Relaxed structures from a DFT study of Rh(CH3C(O)CHC(CH2)O)(acac) adsorbed on Rh(111)

They can include metastable forms and reference structures, such as a clean host or a free molecule. Learned potentials proposed many of the starting structures, and made any amorphous part.

A slab (C10H13O4Rh101), relaxed in rev-vdW-DF2 with the first 50 atoms held:
128
Lattice="13.4753 0 0 -6.7377 11.67 0 0 0 25" pbc="T T F"
Rh 0 1.556 6
Rh 2.695 1.556 6
Rh 5.39 1.556 6
Rh 8.085 1.556 6
Rh 10.78 1.556 6
Rh -1.347 3.89 6
Rh 1.348 3.89 6
Rh 4.043 3.89 6
Rh 6.738 3.89 6
Rh 9.433 3.89 6
Rh -2.695 6.224 6
Rh 0 6.224 6
Rh 2.695 6.224 6
Rh 5.39 6.224 6
Rh 8.085 6.224 6
Rh -4.043 8.558 6
Rh -1.347 8.558 6
Rh 1.348 8.558 6
Rh 4.043 8.558 6
Rh 6.738 8.558 6
Rh -5.39 10.892 6
Rh -2.695 10.892 6
Rh 0 10.892 6
Rh 2.695 10.892 6
Rh 5.39 10.892 6
Rh 1.348 0.778 8.2
Rh 4.043 0.778 8.2
Rh 6.738 0.778 8.2
Rh 9.433 0.778 8.2
Rh 12.128 0.778 8.2
Rh 0 3.112 8.2
Rh 2.695 3.112 8.2
Rh 5.39 3.112 8.2
Rh 8.085 3.112 8.2
Rh 10.78 3.112 8.2
Rh -1.347 5.446 8.2
Rh 1.348 5.446 8.2
Rh 4.043 5.446 8.2
Rh 6.738 5.446 8.2
Rh 9.433 5.446 8.2
Rh -2.695 7.78 8.2
Rh 0 7.78 8.2
Rh 2.695 7.78 8.2
Rh 5.39 7.78 8.2
Rh 8.085 7.78 8.2
Rh -4.043 10.114 8.2
Rh -1.347 10.114 8.2
Rh 1.348 10.114 8.2
Rh 4.043 10.114 8.2
Rh 6.738 10.114 8.2
Rh 9.43 2.334 10.346
Rh 10.785 0.007 10.378
Rh -1.341 2.337 10.355
Rh 1.325 2.322 10.389
Rh 4.037 2.333 10.354
Rh 6.735 2.333 10.354
Rh -2.686 4.668 10.384
Rh -0.003 4.677 10.37
Rh 2.689 4.666 10.35
Rh 5.389 4.673 10.352
Rh 8.095 4.665 10.362
Rh -4.027 6.993 10.379
Rh -1.353 6.991 10.399
Rh 1.338 6.999 10.377
Rh 4.04 7.012 10.357
Rh 6.739 7.007 10.355
Rh -2.692 9.329 10.357
Rh 0 9.329 10.356
Rh 2.696 9.338 10.355
Rh 8.084 9.331 10.357
Rh 5.389 9.357 10.38
Rh -4.048 11.667 10.358
Rh -1.347 11.669 10.355
Rh 1.355 11.663 10.367
Rh 6.721 11.66 10.386
Rh 2.715 1.557 12.524
Rh 5.386 1.555 12.527
Rh 8.059 1.559 12.518
Rh 10.749 1.581 12.476
Rh -1.299 3.875 12.523
Rh 1.396 3.894 12.512
Rh 4.053 3.893 12.523
Rh 6.72 3.891 12.522
Rh 9.386 3.872 12.532
Rh 2.717 6.229 12.523
Rh 5.391 6.223 12.526
Rh 8.063 6.233 12.515
Rh 4.045 8.545 12.524
Rh -4.037 8.563 12.526
Rh -1.351 8.59 12.528
Rh 1.356 8.576 12.527
Rh 6.741 8.551 12.524
Rh -5.357 10.876 12.515
Rh -2.686 10.896 12.528
Rh -0.002 10.893 12.525
Rh 0.019 1.555 12.591
Rh 0.032 6.26 12.63
Rh 2.687 10.903 12.556
Rh -2.72 6.212 12.664
Rh 5.387 10.892 12.76
O -0.673 1.284 14.709
O -0.919 4.045 14.735
C -1.163 5.347 14.772
C -0.013 6.215 14.768
C 4.674 10.914 14.849
C 5.943 11.602 14.77
Rh 11.207 2.527 14.869
C -2.511 5.892 14.85
H -5.386 11.29 14.911
H 0.913 5.746 15.115
H -0.179 7.23 15.143
H 4.748 9.861 15.142
O 9.711 3.842 15.235
C 9.802 5.121 15.221
H -2.553 6.937 15.175
C 3.394 11.501 15.204
O 9.924 1.087 15.349
H 7.098 9.856 15.348
H 8.56 6.887 15.409
H 2.394 9.584 15.388
C -6.322 10.951 15.398
H 7.68 5.32 15.487
H 1.331 11.018 15.579
C 8.602 5.848 15.763
C 2.328 10.606 15.785
H -6.264 11.267 16.456
H 8.675 5.851 16.865
H 2.466 10.574 16.881

A slab (C10H13O4Rh101), relaxed in rev-vdW-DF2 with the first 50 atoms held:
128
Lattice="13.4753 0 0 -6.7377 11.67 0 0 0 25" pbc="T T F"
Rh 0 1.556 6
Rh 2.695 1.556 6
Rh 5.39 1.556 6
Rh 8.085 1.556 6
Rh 10.78 1.556 6
Rh -1.347 3.89 6
Rh 1.348 3.89 6
Rh 4.043 3.89 6
Rh 6.738 3.89 6
Rh 9.433 3.89 6
Rh -2.695 6.224 6
Rh 0 6.224 6
Rh 2.695 6.224 6
Rh 5.39 6.224 6
Rh 8.085 6.224 6
Rh -4.043 8.558 6
Rh -1.347 8.558 6
Rh 1.348 8.558 6
Rh 4.043 8.558 6
Rh 6.738 8.558 6
Rh -5.39 10.892 6
Rh -2.695 10.892 6
Rh 0 10.892 6
Rh 2.695 10.892 6
Rh 5.39 10.892 6
Rh 1.348 0.778 8.2
Rh 4.043 0.778 8.2
Rh 6.738 0.778 8.2
Rh 9.433 0.778 8.2
Rh 12.128 0.778 8.2
Rh 0 3.112 8.2
Rh 2.695 3.112 8.2
Rh 5.39 3.112 8.2
Rh 8.085 3.112 8.2
Rh 10.78 3.112 8.2
Rh -1.347 5.446 8.2
Rh 1.348 5.446 8.2
Rh 4.043 5.446 8.2
Rh 6.738 5.446 8.2
Rh 9.433 5.446 8.2
Rh -2.695 7.78 8.2
Rh 0 7.78 8.2
Rh 2.695 7.78 8.2
Rh 5.39 7.78 8.2
Rh 8.085 7.78 8.2
Rh -4.043 10.114 8.2
Rh -1.347 10.114 8.2
Rh 1.348 10.114 8.2
Rh 4.043 10.114 8.2
Rh 6.738 10.114 8.2
Rh 9.421 2.337 10.338
Rh 2.683 4.666 10.349
Rh 1.318 2.321 10.387
Rh 4.034 2.333 10.354
Rh 6.741 2.328 10.366
Rh 12.105 2.314 10.371
Rh -2.696 4.677 10.381
Rh -0.014 4.668 10.38
Rh 5.385 4.673 10.351
Rh 8.093 4.665 10.365
Rh -4.028 6.996 10.379
Rh -1.347 6.99 10.401
Rh 1.336 6.996 10.382
Rh 4.036 7.015 10.358
Rh 6.739 7.007 10.352
Rh -5.388 9.333 10.355
Rh -2.688 9.328 10.357
Rh 0.004 9.328 10.358
Rh 2.696 9.339 10.362
Rh 5.389 9.355 10.38
Rh -4.047 11.667 10.358
Rh -1.342 11.668 10.357
Rh 1.358 11.66 10.372
Rh 4.04 11.66 10.366
Rh 6.726 11.661 10.38
Rh 2.707 1.559 12.524
Rh 5.38 1.557 12.525
Rh 8.042 1.581 12.526
Rh 10.73 1.584 12.473
Rh -1.328 3.87 12.497
Rh 1.378 3.894 12.515
Rh 4.046 3.894 12.523
Rh 6.705 3.9 12.52
Rh 9.387 3.919 12.55
Rh 2.716 6.226 12.52
Rh 5.389 6.226 12.524
Rh 8.061 6.243 12.511
Rh 4.048 8.543 12.526
Rh -4.032 8.569 12.524
Rh -1.345 8.585 12.528
Rh 1.362 8.584 12.534
Rh 6.746 8.552 12.522
Rh -5.35 10.877 12.516
Rh -2.682 10.898 12.53
Rh -0.004 10.888 12.527
Rh 0.023 1.56 12.59
Rh -2.692 6.227 12.687
Rh 0.042 6.238 12.665
Rh 2.709 10.902 12.657
Rh 5.423 10.88 12.712
O 9.92 1.319 14.454
C 3.259 11.613 14.62
O -0.617 1.347 14.686
C 4.607 11.027 14.726
C 12.628 0.008 14.769
Rh 11.367 2.754 14.791
C 0.206 6.274 14.81
C -2.277 6.041 14.852
O 9.83 4.051 14.958
C -0.947 5.422 14.965
H -5.475 11.248 15.011
C 9.97 5.344 15.056
H 7.839 5.674 15.139
H 1.149 5.834 15.15
H -2.293 7.099 15.137
H 0.07 7.324 15.093
H 4.604 10.024 15.165
O -0.759 4.17 15.251
H 1.226 11.496 15.344
H 8.83 7.149 15.425
H 6.917 9.878 15.424
C 7.03 10.969 15.464
C 8.765 6.066 15.59
H 2.189 10.015 15.622
C 2.223 11.114 15.608
H -6.418 11.3 16.517
H 2.48 11.478 16.62
H 8.71 5.868 16.676

A slab (C10H13O4Rh101), relaxed in rev-vdW-DF2 with the first 50 atoms held:
128
Lattice="13.4753 0 0 -6.7377 11.67 0 0 0 25" pbc="T T F"
Rh 0 1.556 6
Rh 2.695 1.556 6
Rh 5.39 1.556 6
Rh 8.085 1.556 6
Rh 10.78 1.556 6
Rh -1.347 3.89 6
Rh 1.348 3.89 6
Rh 4.043 3.89 6
Rh 6.738 3.89 6
Rh 9.433 3.89 6
Rh -2.695 6.224 6
Rh 0 6.224 6
Rh 2.695 6.224 6
Rh 5.39 6.224 6
Rh 8.085 6.224 6
Rh -4.043 8.558 6
Rh -1.347 8.558 6
Rh 1.348 8.558 6
Rh 4.043 8.558 6
Rh 6.738 8.558 6
Rh -5.39 10.892 6
Rh -2.695 10.892 6
Rh 0 10.892 6
Rh 2.695 10.892 6
Rh 5.39 10.892 6
Rh 1.348 0.778 8.2
Rh 4.043 0.778 8.2
Rh 6.738 0.778 8.2
Rh 9.433 0.778 8.2
Rh 12.128 0.778 8.2
Rh 0 3.112 8.2
Rh 2.695 3.112 8.2
Rh 5.39 3.112 8.2
Rh 8.085 3.112 8.2
Rh 10.78 3.112 8.2
Rh -1.347 5.446 8.2
Rh 1.348 5.446 8.2
Rh 4.043 5.446 8.2
Rh 6.738 5.446 8.2
Rh 9.433 5.446 8.2
Rh -2.695 7.78 8.2
Rh 0 7.78 8.2
Rh 2.695 7.78 8.2
Rh 5.39 7.78 8.2
Rh 8.085 7.78 8.2
Rh -4.043 10.114 8.2
Rh -1.347 10.114 8.2
Rh 1.348 10.114 8.2
Rh 4.043 10.114 8.2
Rh 6.738 10.114 8.2
Rh -0.015 4.677 10.336
Rh -0.001 0.02 10.364
Rh 2.694 0.032 10.39
Rh 5.391 0.006 10.359
Rh 8.091 0.003 10.357
Rh 10.779 0.015 10.383
Rh 4.043 2.348 10.386
Rh 6.743 2.337 10.357
Rh 9.444 2.334 10.397
Rh 12.117 2.339 10.377
Rh 1.355 2.363 10.366
Rh 2.706 4.677 10.36
Rh 5.379 4.658 10.388
Rh 8.09 4.661 10.375
Rh 10.773 4.66 10.381
Rh -1.342 6.998 10.371
Rh 1.361 6.998 10.371
Rh 4.043 6.995 10.358
Rh 6.729 6.99 10.361
Rh 9.427 7 10.353
Rh -5.392 9.345 10.352
Rh -2.699 9.342 10.356
Rh 0.003 9.333 10.357
Rh 2.701 9.335 10.358
Rh 5.391 9.339 10.358
Rh 0.025 1.532 12.507
Rh 5.416 1.528 12.518
Rh 8.068 1.528 12.527
Rh -1.376 3.925 12.531
Rh 1.308 3.919 12.452
Rh 6.743 3.882 12.528
Rh 5.404 6.231 12.527
Rh 8.082 6.231 12.527
Rh -2.72 6.263 12.523
Rh -0.034 6.253 12.53
Rh 4.039 8.544 12.534
Rh -4.05 8.56 12.524
Rh -1.351 8.57 12.526
Rh 1.354 8.568 12.525
Rh 6.737 8.55 12.528
Rh -5.392 10.865 12.524
Rh -2.694 10.882 12.526
Rh 0.002 10.875 12.532
Rh 2.687 10.873 12.529
Rh 5.4 10.862 12.519
Rh 2.685 1.536 12.602
Rh 9.413 3.89 12.648
Rh 2.701 6.215 12.648
Rh 10.793 1.509 12.68
Rh 4.059 3.866 12.721
O 1.095 4.805 14.422
C 2.34 5.4 14.604
O 2.46 2.224 14.718
O -1.38 3.647 14.743
C 9.73 3.702 14.738
C 3.497 4.495 14.73
Rh 0.498 2.873 14.786
C 10.971 2.938 14.768
C 3.527 3.06 14.799
C 10.965 1.5 14.902
H 4.903 1.408 15.059
H 9.845 4.722 15.125
H 9.993 1.069 15.161
H 8.866 3.171 15.154
H 4.372 4.98 15.175
H 1.452 7.231 15.336
C 12.087 0.714 15.369
O -0.176 1.106 15.448
H 5.601 3.016 15.442
C 4.694 2.401 15.496
H 4.156 10.585 15.512
C 2.265 6.54 15.602
H 3.21 7.1 15.628
H 5.923 10.35 15.744
C 5.073 11.018 15.934
H 4.421 2.241 16.555
H 2.061 6.13 16.609
H 4.949 11.112 17.028

A slab (C10H13O4Rh101), relaxed in rev-vdW-DF2 with the first 50 atoms held:
128
Lattice="13.4753 0 0 -6.7377 11.67 0 0 0 25" pbc="T T F"
Rh 0 1.556 6
Rh 2.695 1.556 6
Rh 5.39 1.556 6
Rh 8.085 1.556 6
Rh 10.78 1.556 6
Rh -1.347 3.89 6
Rh 1.348 3.89 6
Rh 4.043 3.89 6
Rh 6.738 3.89 6
Rh 9.433 3.89 6
Rh -2.695 6.224 6
Rh 0 6.224 6
Rh 2.695 6.224 6
Rh 5.39 6.224 6
Rh 8.085 6.224 6
Rh -4.043 8.558 6
Rh -1.347 8.558 6
Rh 1.348 8.558 6
Rh 4.043 8.558 6
Rh 6.738 8.558 6
Rh -5.39 10.892 6
Rh -2.695 10.892 6
Rh 0 10.892 6
Rh 2.695 10.892 6
Rh 5.39 10.892 6
Rh 1.348 0.778 8.2
Rh 4.043 0.778 8.2
Rh 6.738 0.778 8.2
Rh 9.433 0.778 8.2
Rh 12.128 0.778 8.2
Rh 0 3.112 8.2
Rh 2.695 3.112 8.2
Rh 5.39 3.112 8.2
Rh 8.085 3.112 8.2
Rh 10.78 3.112 8.2
Rh -1.347 5.446 8.2
Rh 1.348 5.446 8.2
Rh 4.043 5.446 8.2
Rh 6.738 5.446 8.2
Rh 9.433 5.446 8.2
Rh -2.695 7.78 8.2
Rh 0 7.78 8.2
Rh 2.695 7.78 8.2
Rh 5.39 7.78 8.2
Rh 8.085 7.78 8.2
Rh -4.043 10.114 8.2
Rh -1.347 10.114 8.2
Rh 1.348 10.114 8.2
Rh 4.043 10.114 8.2
Rh 6.738 10.114 8.2
Rh 4.044 2.335 10.349
Rh 1.349 7.005 10.35
Rh 6.733 7.002 10.349
Rh 9.432 6.998 10.348
Rh 8.079 9.336 10.349
Rh 2.693 0 10.352
Rh 5.396 0.001 10.351
Rh 8.1 0.007 10.403
Rh 1.339 2.33 10.357
Rh 6.757 2.328 10.371
Rh 9.438 2.339 10.404
Rh 12.116 2.328 10.371
Rh -0.008 4.662 10.357
Rh 2.693 4.672 10.352
Rh 5.394 4.665 10.358
Rh 8.09 4.662 10.362
Rh 10.766 4.658 10.383
Rh -1.35 6.998 10.356
Rh 4.039 7.014 10.372
Rh -2.694 9.335 10.354
Rh 0.007 9.338 10.356
Rh 2.705 9.349 10.381
Rh 5.378 9.337 10.379
Rh 4.053 11.669 10.398
Rh 6.724 11.665 10.373
Rh 5.362 1.542 12.511
Rh 0.023 1.569 12.523
Rh 2.701 1.561 12.523
Rh -1.327 3.899 12.524
Rh 1.351 3.888 12.53
Rh 4.029 3.885 12.519
Rh 6.703 3.898 12.514
Rh -2.687 6.246 12.517
Rh 0.002 6.221 12.525
Rh 2.683 6.202 12.522
Rh 5.39 6.212 12.519
Rh 8.082 6.249 12.506
Rh 1.314 8.54 12.518
Rh 6.763 8.524 12.505
Rh -4.035 8.56 12.524
Rh -1.353 8.557 12.526
Rh -5.352 10.892 12.509
Rh -2.693 10.888 12.525
Rh -0.027 10.876 12.527
Rh 8.057 1.55 12.621
Rh 10.805 1.564 12.568
Rh 4.017 8.517 12.618
Rh 2.677 10.887 12.575
Rh 5.463 10.864 12.632
Rh 9.425 3.938 12.672
C 3.776 8.67 14.722
C 4.175 10.059 14.742
O 8.439 1.602 14.83
C 8.754 4.015 14.785
C 5.589 10.383 14.786
O 3.216 10.982 14.77
C 7.936 2.82 14.87
H 8.172 4.935 14.918
H 6.225 9.494 14.882
H 2.735 8.497 15.015
Rh 10.418 1.272 15.075
H 5.946 2.045 15.2
H 6.038 3.839 15.2
H -3.364 6.298 15.163
H 4.488 7.966 15.167
H -5.274 10.774 15.225
C 10.11 4.129 15.265
C 6.187 11.561 15.351
C 6.561 2.912 15.478
O 10.876 3.144 15.534
O 12.308 0.978 15.582
H -1.777 5.548 15.556
C -2.863 5.479 15.702
H 1.343 0.814 15.763
C -5.862 11.493 15.818
H 6.696 2.904 16.578
H -3.073 5.592 16.781
H -5.855 11.158 16.87

A slab (Rh100), relaxed in rev-vdW-DF2 with the first 50 atoms held:
100
Lattice="13.4753 0 0 -6.7377 11.67 0 0 0 20" pbc="T T F"
Rh 0 1.556 6
Rh 2.695 1.556 6
Rh 5.39 1.556 6
Rh 8.085 1.556 6
Rh 10.78 1.556 6
Rh -1.347 3.89 6
Rh 1.348 3.89 6
Rh 4.043 3.89 6
Rh 6.738 3.89 6
Rh 9.433 3.89 6
Rh -2.695 6.224 6
Rh 0 6.224 6
Rh 2.695 6.224 6
Rh 5.39 6.224 6
Rh 8.085 6.224 6
Rh -4.043 8.558 6
Rh -1.347 8.558 6
Rh 1.348 8.558 6
Rh 4.043 8.558 6
Rh 6.738 8.558 6
Rh -5.39 10.892 6
Rh -2.695 10.892 6
Rh 0 10.892 6
Rh 2.695 10.892 6
Rh 5.39 10.892 6
Rh 1.348 0.778 8.2
Rh 4.043 0.778 8.2
Rh 6.738 0.778 8.2
Rh 9.433 0.778 8.2
Rh 12.128 0.778 8.2
Rh 0 3.112 8.2
Rh 2.695 3.112 8.2
Rh 5.39 3.112 8.2
Rh 8.085 3.112 8.2
Rh 10.78 3.112 8.2
Rh -1.347 5.446 8.2
Rh 1.348 5.446 8.2
Rh 4.043 5.446 8.2
Rh 6.738 5.446 8.2
Rh 9.433 5.446 8.2
Rh -2.695 7.78 8.2
Rh 0 7.78 8.2
Rh 2.695 7.78 8.2
Rh 5.39 7.78 8.2
Rh 8.085 7.78 8.2
Rh -4.043 10.114 8.2
Rh -1.347 10.114 8.2
Rh 1.348 10.114 8.2
Rh 4.043 10.114 8.2
Rh 6.738 10.114 8.2
Rh 0 0 10.361
Rh 2.695 0 10.361
Rh 5.39 0 10.361
Rh 8.085 0 10.361
Rh 10.78 0 10.361
Rh -1.348 2.334 10.36
Rh 1.347 2.334 10.361
Rh 4.042 2.334 10.361
Rh 6.737 2.334 10.361
Rh 9.432 2.334 10.361
Rh -2.696 4.668 10.361
Rh -0.001 4.668 10.361
Rh 2.695 4.668 10.361
Rh 5.39 4.668 10.361
Rh 8.085 4.668 10.361
Rh -4.043 7.002 10.361
Rh -1.348 7.002 10.361
Rh 1.347 7.002 10.36
Rh 4.042 7.002 10.361
Rh 6.737 7.002 10.36
Rh -5.39 9.336 10.362
Rh -2.695 9.336 10.361
Rh 0 9.336 10.361
Rh 2.695 9.336 10.361
Rh 5.39 9.336 10.361
Rh 0.003 1.555 12.53
Rh 2.698 1.554 12.53
Rh 5.393 1.554 12.53
Rh 8.089 1.555 12.53
Rh 10.783 1.554 12.53
Rh -1.345 3.888 12.53
Rh 1.351 3.888 12.53
Rh 4.046 3.889 12.53
Rh 6.74 3.888 12.53
Rh 9.436 3.888 12.53
Rh -2.692 6.223 12.53
Rh 0.003 6.223 12.53
Rh 2.698 6.222 12.53
Rh 5.393 6.222 12.53
Rh 8.088 6.222 12.53
Rh -4.04 8.556 12.53
Rh -1.344 8.556 12.53
Rh 1.351 8.556 12.53
Rh 4.046 8.556 12.53
Rh 6.74 8.556 12.53
Rh -5.387 10.89 12.53
Rh -2.692 10.891 12.53
Rh 0.003 10.89 12.53
Rh 2.698 10.89 12.53
Rh 5.393 10.89 12.53
